Relaxed structures from a DFT study of these cases:
- Br in place of one Ni atom 3.8 Å below the Ni-terminated δ-Ni2Si(100) surface; axes b < a < c
- Br in place of one Ni atom 4.4 Å below the Ni-terminated δ-Ni2Si(100) surface; axes b < a < c

They can include metastable forms, forms that only their symmetry keeps from distorting, and reference structures, such as a clean host or a free molecule. Many lattices were held, and may come from another functional. Learned potentials proposed many of the starting structures, and made any amorphous part.

A slab (1 Br, 39 Ni and 20 Si atoms), relaxed in rev-vdW-DF2 with the first 24 atoms held:
60
Lattice="7.9554 0 0 -3.4654 6.5672 0 0 0 25.6" pbc="T T F"
Ni 0.833 1.489 5.5
Ni -0.9 4.773 5.5
Ni 3.056 2.662 6.145
Ni 1.323 5.945 6.145
Si 6.811 0.446 6.372
Si 5.078 3.729 6.372
Si 2.833 0.446 6.732
Si 1.101 3.729 6.732
Ni -0.922 2.662 6.958
Ni -2.655 5.945 6.958
Ni 4.811 1.489 7.603
Ni 3.078 4.773 7.603
Ni 1.412 1.794 8.006
Ni -0.321 5.078 8.006
Ni 7.145 0.622 8.652
Ni 5.412 3.905 8.652
Si 3.39 2.838 8.878
Si 1.657 6.122 8.878
Si -0.588 2.838 9.238
Si -2.321 6.122 9.238
Ni 3.167 0.622 9.464
Ni 1.434 3.905 9.464
Ni 5.39 1.794 10.109
Ni 3.657 5.078 10.109
Ni 0.811 1.479 10.528
Ni -0.92 4.759 10.528
Ni 3.046 2.652 11.142
Ni 1.309 5.943 11.142
Si 6.802 0.444 11.409
Si 5.072 3.723 11.409
Si 2.818 0.438 11.744
Si 1.082 3.72 11.749
Ni -0.923 2.661 12.026
Ni -2.665 5.94 12.017
Ni 4.802 1.485 12.597
Ni 3.058 4.762 12.565
Ni 1.377 1.752 13.019
Ni -0.376 5.074 13.019
Ni 7.126 0.628 13.689
Ni 5.407 3.887 13.69
Si 3.373 2.827 13.852
Si 1.638 6.115 13.852
Si -0.637 2.812 14.344
Si -2.366 6.098 14.319
Ni 3.144 0.61 14.437
Ni 1.384 3.879 14.375
Ni 3.565 5.031 15.007
Ni 5.335 1.765 15.173
Ni 0.937 1.542 15.577
Ni -0.797 4.827 15.577
Ni 3.072 2.611 16.085
Ni 1.29 5.987 16.084
Si 6.747 0.417 16.586
Si 5.02 3.693 16.584
Ni -0.909 2.668 16.719
Si 1.147 3.753 16.737
Ni -2.687 5.929 16.659
Si 2.81 0.433 16.792
Ni 3.086 4.777 17.342
Br 3.037 0.553 19.07

A slab (1 Br, 39 Ni and 20 Si atoms), relaxed in rev-vdW-DF2 with the first 24 atoms held:
60
Lattice="7.9554 0 0 -3.4654 6.5672 0 0 0 25.6" pbc="T T F"
Ni 0.833 1.489 5.5
Ni -0.9 4.773 5.5
Ni 3.056 2.662 6.145
Ni 1.323 5.945 6.145
Si 6.811 0.446 6.372
Si 5.078 3.729 6.372
Si 2.833 0.446 6.732
Si 1.101 3.729 6.732
Ni -0.922 2.662 6.958
Ni -2.655 5.945 6.958
Ni 4.811 1.489 7.603
Ni 3.078 4.773 7.603
Ni 1.412 1.794 8.006
Ni -0.321 5.078 8.006
Ni 7.145 0.622 8.652
Ni 5.412 3.905 8.652
Si 3.39 2.838 8.878
Si 1.657 6.122 8.878
Si -0.588 2.838 9.238
Si -2.321 6.122 9.238
Ni 3.167 0.622 9.464
Ni 1.434 3.905 9.464
Ni 5.39 1.794 10.109
Ni 3.657 5.078 10.109
Ni 0.821 1.479 10.527
Ni -0.915 4.768 10.527
Ni 3.053 2.657 11.144
Ni 1.317 5.946 11.144
Si 6.811 0.445 11.394
Si 5.078 3.73 11.394
Si 1.092 3.725 11.74
Si 2.827 0.443 11.751
Ni -0.92 2.663 12.006
Ni -2.653 5.946 12.025
Ni 4.815 1.492 12.592
Ni 3.066 4.767 12.583
Ni 1.379 1.782 13.018
Ni -0.35 5.058 13.018
Ni 7.142 0.629 13.677
Ni 5.416 3.899 13.677
Si 3.381 2.835 13.856
Si 1.65 6.117 13.856
Si -0.612 2.826 14.305
Si -2.352 6.106 14.344
Ni 3.152 0.614 14.388
Ni 1.403 3.889 14.429
Ni 3.616 5.056 15.035
Ni 5.333 1.765 15.13
Ni 0.939 1.511 15.562
Ni -0.823 4.847 15.563
Ni 3.078 2.646 16.106
Ni 1.323 5.973 16.106
Si 6.82 0.425 16.4
Si 5.066 3.747 16.401
Si 2.851 0.455 16.688
Ni -0.879 2.684 16.663
Si 1.174 3.768 16.796
Ni -2.621 5.963 16.98
Ni 3.139 4.805 17.445
Br 4.51 5.532 19.232

A slab (1 Br, 39 Ni and 20 Si atoms), relaxed in rev-vdW-DF2 with the first 24 atoms held:
60
Lattice="7.9554 0 0 -3.4654 6.5672 0 0 0 25.6" pbc="T T F"
Ni 0.833 1.489 5.5
Ni -0.9 4.773 5.5
Ni 3.056 2.662 6.145
Ni 1.323 5.945 6.145
Si 6.811 0.446 6.372
Si 5.078 3.729 6.372
Si 2.833 0.446 6.732
Si 1.101 3.729 6.732
Ni -0.922 2.662 6.958
Ni -2.655 5.945 6.958
Ni 4.811 1.489 7.603
Ni 3.078 4.773 7.603
Ni 1.412 1.794 8.006
Ni -0.321 5.078 8.006
Ni 7.145 0.622 8.652
Ni 5.412 3.905 8.652
Si 3.39 2.838 8.878
Si 1.657 6.122 8.878
Si -0.588 2.838 9.238
Si -2.321 6.122 9.238
Ni 3.167 0.622 9.464
Ni 1.434 3.905 9.464
Ni 5.39 1.794 10.109
Ni 3.657 5.078 10.109
Ni 0.822 1.487 10.524
Ni -0.911 4.766 10.523
Ni 3.057 2.658 11.142
Ni 1.321 5.947 11.144
Si 6.814 0.45 11.382
Si 5.082 3.728 11.396
Si 1.095 3.724 11.748
Si 2.832 0.444 11.75
Ni -0.916 2.668 12.023
Ni -2.651 5.946 12.013
Ni 4.81 1.492 12.606
Ni 3.068 4.761 12.575
Ni 1.391 1.771 13.02
Ni -0.347 5.07 13.015
Ni 7.135 0.625 13.639
Ni 5.413 3.895 13.672
Si 3.392 2.839 13.891
Si 1.658 6.117 13.888
Si -0.64 2.806 14.347
Si -2.362 6.11 14.321
Ni 3.152 0.611 14.41
Ni 1.394 3.878 14.42
Ni 3.583 5.045 15.012
Ni 5.38 1.753 15.168
Ni -0.815 4.793 15.546
Ni 0.852 1.533 15.566
Ni 3.027 2.576 16.12
Ni 1.279 5.994 16.132
Si 4.981 3.686 16.54
Si 2.769 0.404 16.69
Ni -2.706 5.92 16.675
Si 6.708 0.433 16.775
Si 1.122 3.757 16.774
Ni -0.943 2.719 16.851
Ni 3.074 4.755 17.347
Br 6.663 1.648 18.986

A slab (1 Br, 39 Ni and 20 Si atoms), relaxed in rev-vdW-DF2 with the first 24 atoms held:
60
Lattice="7.9554 0 0 -3.4654 6.5672 0 0 0 25.6" pbc="T T F"
Ni 0.833 1.489 5.5
Ni -0.9 4.773 5.5
Ni 3.056 2.662 6.145
Ni 1.323 5.945 6.145
Si 6.811 0.446 6.372
Si 5.078 3.729 6.372
Si 2.833 0.446 6.732
Si 1.101 3.729 6.732
Ni -0.922 2.662 6.958
Ni -2.655 5.945 6.958
Ni 4.811 1.489 7.603
Ni 3.078 4.773 7.603
Ni 1.412 1.794 8.006
Ni -0.321 5.078 8.006
Ni 7.145 0.622 8.652
Ni 5.412 3.905 8.652
Si 3.39 2.838 8.878
Si 1.657 6.122 8.878
Si -0.588 2.838 9.238
Si -2.321 6.122 9.238
Ni 3.167 0.622 9.464
Ni 1.434 3.905 9.464
Ni 5.39 1.794 10.109
Ni 3.657 5.078 10.109
Ni 0.824 1.501 10.523
Ni -0.885 4.764 10.523
Ni 3.06 2.664 11.147
Ni 1.327 5.948 11.158
Si 6.813 0.459 11.395
Si 5.097 3.727 11.355
Si 2.836 0.45 11.751
Si 1.11 3.729 11.751
Ni -2.647 5.954 11.935
Ni -0.899 2.668 12.037
Ni 4.812 1.505 12.586
Ni 3.103 4.776 12.598
Ni 1.393 1.786 13.037
Ni -0.339 5.06 13.044
Ni 5.429 3.896 13.608
Ni 7.14 0.645 13.696
Si 1.661 6.132 13.8
Si 3.408 2.847 13.896
Si -2.341 6.105 14.187
Ni 3.124 0.61 14.431
Si -0.621 2.867 14.372
Ni 1.442 3.895 14.411
Ni 5.28 1.813 15.061
Ni 3.767 5.02 15.114
Ni 0.884 1.395 15.609
Ni -1.093 4.901 15.713
Ni 1.227 5.869 15.972
Ni 3.002 2.668 16.155
Si 6.783 0.396 16.334
Si 2.837 0.466 16.729
Ni -0.981 2.639 16.711
Si 1.027 3.683 16.716
Si 4.954 3.698 16.753
Ni 2.963 4.888 17.443
Ni 4.847 1.313 17.457
Br 2.22 6.368 19.18

A slab (1 Br, 39 Ni and 20 Si atoms), relaxed in rev-vdW-DF2 with the first 24 atoms held:
60
Lattice="7.9554 0 0 -3.4654 6.5672 0 0 0 25.6" pbc="T T F"
Ni 0.833 1.489 5.5
Ni -0.9 4.773 5.5
Ni 3.056 2.662 6.145
Ni 1.323 5.945 6.145
Si 6.811 0.446 6.372
Si 5.078 3.729 6.372
Si 2.833 0.446 6.732
Si 1.101 3.729 6.732
Ni -0.922 2.662 6.958
Ni -2.655 5.945 6.958
Ni 4.811 1.489 7.603
Ni 3.078 4.773 7.603
Ni 1.412 1.794 8.006
Ni -0.321 5.078 8.006
Ni 7.145 0.622 8.652
Ni 5.412 3.905 8.652
Si 3.39 2.838 8.878
Si 1.657 6.122 8.878
Si -0.588 2.838 9.238
Si -2.321 6.122 9.238
Ni 3.167 0.622 9.464
Ni 1.434 3.905 9.464
Ni 5.39 1.794 10.109
Ni 3.657 5.078 10.109
Ni 0.833 1.505 10.523
Ni -0.887 4.764 10.523
Ni 3.063 2.669 11.146
Ni 1.333 5.947 11.145
Si 6.814 0.459 11.378
Si 5.092 3.725 11.377
Si 2.84 0.449 11.75
Si 1.113 3.735 11.756
Ni -2.644 5.952 11.933
Ni -0.899 2.673 12.029
Ni 4.798 1.481 12.586
Ni 3.09 4.78 12.611
Ni 1.418 1.796 13.039
Ni -0.316 5.082 13.039
Ni 7.147 0.642 13.635
Ni 5.43 3.896 13.632
Si 3.413 2.839 13.918
Si 1.671 6.14 13.919
Si -2.333 6.115 14.186
Si -0.588 2.839 14.355
Ni 3.116 0.595 14.529
Ni 1.445 3.911 14.456
Ni 5.335 1.766 15.014
Ni 3.744 5.122 15.108
Ni 0.847 1.344 15.612
Ni -1.014 4.866 15.612
Ni 2.949 2.608 16.139
Ni 1.217 5.887 16.139
Si 6.758 0.376 16.616
Si 4.991 3.724 16.619
Ni -0.958 2.643 16.682
Si 1.042 3.698 16.788
Si 2.801 0.429 16.911
Ni 4.817 1.492 17.343
Ni 3.042 4.753 17.376
Br -1.584 6.513 18.969

A slab (1 Br, 39 Ni and 20 Si atoms), relaxed in rev-vdW-DF2 with the first 24 atoms held:
60
Lattice="7.9554 0 0 -3.4654 6.5672 0 0 0 25.6" pbc="T T F"
Ni 0.833 1.489 5.5
Ni -0.9 4.773 5.5
Ni 3.056 2.662 6.145
Ni 1.323 5.945 6.145
Si 6.811 0.446 6.372
Si 5.078 3.729 6.372
Si 2.833 0.446 6.732
Si 1.101 3.729 6.732
Ni -0.922 2.662 6.958
Ni -2.655 5.945 6.958
Ni 4.811 1.489 7.603
Ni 3.078 4.773 7.603
Ni 1.412 1.794 8.006
Ni -0.321 5.078 8.006
Ni 7.145 0.622 8.652
Ni 5.412 3.905 8.652
Si 3.39 2.838 8.878
Si 1.657 6.122 8.878
Si -0.588 2.838 9.238
Si -2.321 6.122 9.238
Ni 3.167 0.622 9.464
Ni 1.434 3.905 9.464
Ni 5.39 1.794 10.109
Ni 3.657 5.078 10.109
Ni 0.889 1.519 10.493
Ni -0.914 4.765 10.536
Si 6.848 0.465 11.237
Ni 3.086 2.677 11.175
Ni 1.337 5.952 11.158
Si 5.092 3.737 11.555
Si 2.851 0.43 11.736
Si 1.099 3.751 11.736
Ni -0.909 2.667 11.94
Ni -2.643 5.953 11.94
Ni 4.815 1.5 12.618
Ni 3.089 4.77 12.618
Ni 1.375 1.774 12.985
Ni -0.368 5.053 13.059
Ni 7.152 0.626 13.431
Si 3.268 2.774 13.726
Si 1.64 6.113 13.899
Si -0.48 2.776 14.185
Si -2.312 6.246 14.185
Ni 3.189 0.668 14.53
Ni 1.485 3.897 14.53
Ni 5.656 1.454 15.143
Ni 3.525 5.491 15.143
Br 5.202 3.795 15.321
Ni -0.729 4.864 15.54
Ni 0.681 1.409 15.697
Ni 2.975 2.62 16.235
Ni 1.278 5.923 16.211
Si 2.747 0.398 16.849
Si 1.012 3.686 16.849
Si 6.795 0.438 17.021
Ni -1.09 2.77 17.022
Ni -2.661 5.748 17.022
Ni 4.734 1.384 17.556
Ni 2.947 4.77 17.556
Si 4.767 3.566 17.951

A slab (1 Br, 39 Ni and 20 Si atoms), relaxed in rev-vdW-DF2 with the first 24 atoms held:
60
Lattice="7.9554 0 0 -3.4654 6.5672 0 0 0 25.6" pbc="T T F"
Ni 0.833 1.489 5.5
Ni -0.9 4.773 5.5
Ni 3.056 2.662 6.145
Ni 1.323 5.945 6.145
Si 6.811 0.446 6.372
Si 5.078 3.729 6.372
Si 2.833 0.446 6.732
Si 1.101 3.729 6.732
Ni -0.922 2.662 6.958
Ni -2.655 5.945 6.958
Ni 4.811 1.489 7.603
Ni 3.078 4.773 7.603
Ni 1.412 1.794 8.006
Ni -0.321 5.078 8.006
Ni 7.145 0.622 8.652
Ni 5.412 3.905 8.652
Si 3.39 2.838 8.878
Si 1.657 6.122 8.878
Si -0.588 2.838 9.238
Si -2.321 6.122 9.238
Ni 3.167 0.622 9.464
Ni 1.434 3.905 9.464
Ni 5.39 1.794 10.109
Ni 3.657 5.078 10.109
Ni 0.851 1.496 10.533
Ni -0.883 4.783 10.528
Ni 1.337 5.953 11.093
Ni 3.073 2.672 11.188
Si 5.094 3.738 11.254
Si 6.825 0.452 11.405
Si 2.813 0.462 11.759
Si 1.103 3.705 11.759
Ni -0.925 2.661 11.991
Ni -2.656 5.943 11.995
Ni 4.808 1.451 12.59
Ni 3.044 4.794 12.59
Ni -0.135 5.176 12.971
Ni 1.358 1.768 13.089
Ni 7.193 0.652 13.671
Si 3.345 2.815 13.819
Br -2.082 4.151 13.918
Si 1.769 6.181 13.978
Ni 3.213 0.629 14.48
Ni 1.467 3.94 14.48
Si 1.031 0.167 15.027
Si -0.147 2.402 15.03
Ni 5.403 1.878 15.071
Ni 3.729 5.05 15.072
Ni -0.619 4.92 15.634
Ni 3.016 2.641 16.098
Ni 1.514 6.048 16.193
Si 2.935 0.357 16.884
Si 1.085 3.865 16.885
Ni 0.97 1.562 17.001
Si 4.834 3.601 16.971
Ni -1.051 2.844 17.054
Ni -2.577 5.737 17.052
Si 6.902 0.493 17.421
Ni 4.825 1.446 17.531
Ni 3.051 4.809 17.531

A slab (1 Br, 39 Ni and 20 Si atoms), relaxed in rev-vdW-DF2 with the first 24 atoms held:
60
Lattice="7.9554 0 0 -3.4654 6.5672 0 0 0 25.6" pbc="T T F"
Ni 0.833 1.489 5.5
Ni -0.9 4.773 5.5
Ni 3.056 2.662 6.145
Ni 1.323 5.945 6.145
Si 6.811 0.446 6.372
Si 5.078 3.729 6.372
Si 2.833 0.446 6.732
Si 1.101 3.729 6.732
Ni -0.922 2.662 6.958
Ni -2.655 5.945 6.958
Ni 4.811 1.489 7.603
Ni 3.078 4.773 7.603
Ni 1.412 1.794 8.006
Ni -0.321 5.078 8.006
Ni 7.145 0.622 8.652
Ni 5.412 3.905 8.652
Si 3.39 2.838 8.878
Si 1.657 6.122 8.878
Si -0.588 2.838 9.238
Si -2.321 6.122 9.238
Ni 3.167 0.622 9.464
Ni 1.434 3.905 9.464
Ni 5.39 1.794 10.109
Ni 3.657 5.078 10.109
Ni -0.934 4.754 10.544
Ni 0.79 1.466 10.563
Ni 3.094 2.683 11.126
Ni 1.281 5.924 11.11
Si 6.745 0.411 11.418
Si 5.075 3.728 11.489
Si 2.778 0.505 11.682
Si 1.118 3.651 11.683
Ni -0.93 2.605 12.094
Ni -2.706 5.972 12.095
Ni 4.734 1.402 12.69
Ni 2.962 4.76 12.69
Ni 1.424 1.802 13.106
Br -0.516 4.975 13.435
Ni 7.148 0.625 13.67
Ni 5.344 3.871 13.816
Si 3.327 2.806 14.046
Si 1.821 6.21 14.29
Ni 3.077 0.551 14.658
Si -0.732 2.606 14.687
Ni 1.325 3.873 14.659
Si -2.594 6.136 14.686
Ni 5.209 1.77 15.223
Ni 3.534 4.946 15.223
Ni 0.943 1.549 15.751
Ni -1.037 4.703 15.922
Ni 3.023 2.647 16.3
Ni 1.198 5.882 16.427
Si 2.724 0.435 17.006
Ni -0.993 2.483 17.011
Si 1.028 3.648 17.006
Ni -2.845 5.993 17.011
Si 4.997 3.689 17.1
Si 6.533 0.301 17.42
Ni 4.657 1.491 17.678
Ni 2.991 4.649 17.678

A slab (1 Br, 39 Ni and 20 Si atoms), relaxed in rev-vdW-DF2 with the first 24 atoms held:
60
Lattice="7.9554 0 0 -3.4654 6.5672 0 0 0 25.6" pbc="T T F"
Ni 0.833 1.489 5.5
Ni -0.9 4.773 5.5
Ni 3.056 2.662 6.145
Ni 1.323 5.945 6.145
Si 6.811 0.446 6.372
Si 5.078 3.729 6.372
Si 2.833 0.446 6.732
Si 1.101 3.729 6.732
Ni -0.922 2.662 6.958
Ni -2.655 5.945 6.958
Ni 4.811 1.489 7.603
Ni 3.078 4.773 7.603
Ni 1.412 1.794 8.006
Ni -0.321 5.078 8.006
Ni 7.145 0.622 8.652
Ni 5.412 3.905 8.652
Si 3.39 2.838 8.878
Si 1.657 6.122 8.878
Si -0.588 2.838 9.238
Si -2.321 6.122 9.238
Ni 3.167 0.622 9.464
Ni 1.434 3.905 9.464
Ni 5.39 1.794 10.109
Ni 3.657 5.078 10.109
Ni 0.816 1.487 10.509
Ni -0.887 4.735 10.54
Ni 3.031 2.728 11.108
Ni 1.266 5.979 11.155
Si 6.773 0.414 11.45
Si 5.075 3.707 11.454
Si 2.815 0.545 11.712
Si 1.024 3.767 11.752
Ni -2.652 5.958 11.911
Ni -0.926 2.581 12.088
Ni 4.716 1.573 12.632
Ni 3.008 4.761 12.584
Ni 1.382 1.841 12.984
Ni 7.312 0.489 13.709
Br -1.276 5.162 13.717
Si 1.637 6.194 13.826
Si 3.462 2.995 14.014
Ni 1.215 3.916 14.267
Ni 3.047 0.762 14.475
Si -0.783 2.564 14.481
Ni 5.316 1.461 15.18
Ni 5.309 3.856 15.246
Ni 3.16 5.138 15.18
Si -2.833 6.117 15.521
Ni 1.014 1.737 15.571
Ni 1.007 5.948 16.168
Ni 3.094 2.854 16.251
Si 0.917 3.767 16.739
Si 2.681 0.679 16.897
Ni -1.062 2.554 16.853
Si 6.357 0.364 17.04
Ni -1.11 5.008 17.052
Ni 4.617 1.621 17.645
Si 4.93 3.898 17.565
Ni 2.834 4.797 17.659
Ni -2.969 6.478 17.67

A slab (1 Br, 39 Ni and 20 Si atoms), relaxed in rev-vdW-DF2 with the first 24 atoms held:
60
Lattice="7.9554 0 0 -3.4654 6.5672 0 0 0 25.6" pbc="T T F"
Ni 0.833 1.489 5.5
Ni -0.9 4.773 5.5
Ni 3.056 2.662 6.145
Ni 1.323 5.945 6.145
Si 6.811 0.446 6.372
Si 5.078 3.729 6.372
Si 2.833 0.446 6.732
Si 1.101 3.729 6.732
Ni -0.922 2.662 6.958
Ni -2.655 5.945 6.958
Ni 4.811 1.489 7.603
Ni 3.078 4.773 7.603
Ni 1.412 1.794 8.006
Ni -0.321 5.078 8.006
Ni 7.145 0.622 8.652
Ni 5.412 3.905 8.652
Si 3.39 2.838 8.878
Si 1.657 6.122 8.878
Si -0.588 2.838 9.238
Si -2.321 6.122 9.238
Ni 3.167 0.622 9.464
Ni 1.434 3.905 9.464
Ni 5.39 1.794 10.109
Ni 3.657 5.078 10.109
Ni 0.788 1.465 10.56
Ni -0.893 4.776 10.6
Ni 3.049 2.659 11.096
Ni 1.309 5.939 11.124
Si 5.078 3.729 11.396
Si 6.763 0.42 11.492
Si 2.789 0.455 11.699
Si 1.084 3.688 11.699
Ni -0.9 2.632 12.045
Ni -2.667 5.981 12.045
Ni 4.743 1.591 12.642
Ni 3.124 4.659 12.642
Ni 1.506 1.844 13.112
Ni 5.552 3.979 13.576
Ni 7.173 0.637 13.793
Br 1.04 5.797 13.806
Si 3.477 2.884 14.127
Si -0.532 2.871 14.323
Si -2.262 6.15 14.323
Ni 3.081 0.752 14.848
Ni 1.493 3.761 14.846
Ni 5.41 2.18 15.243
Ni 3.986 4.877 15.243
Ni 0.868 1.509 15.704
Ni -1.142 4.646 15.826
Si 6.628 0.349 16.056
Ni 1.053 5.803 16.305
Ni 3.081 2.676 16.473
Si 2.751 0.463 17.132
Si 1.068 3.652 17.131
Si 5.027 3.703 17.138
Ni -0.879 2.47 17.192
Ni -2.789 6.091 17.192
Ni 4.926 1.289 17.53
Ni 2.978 4.981 17.531
Si 6.941 0.516 18.461
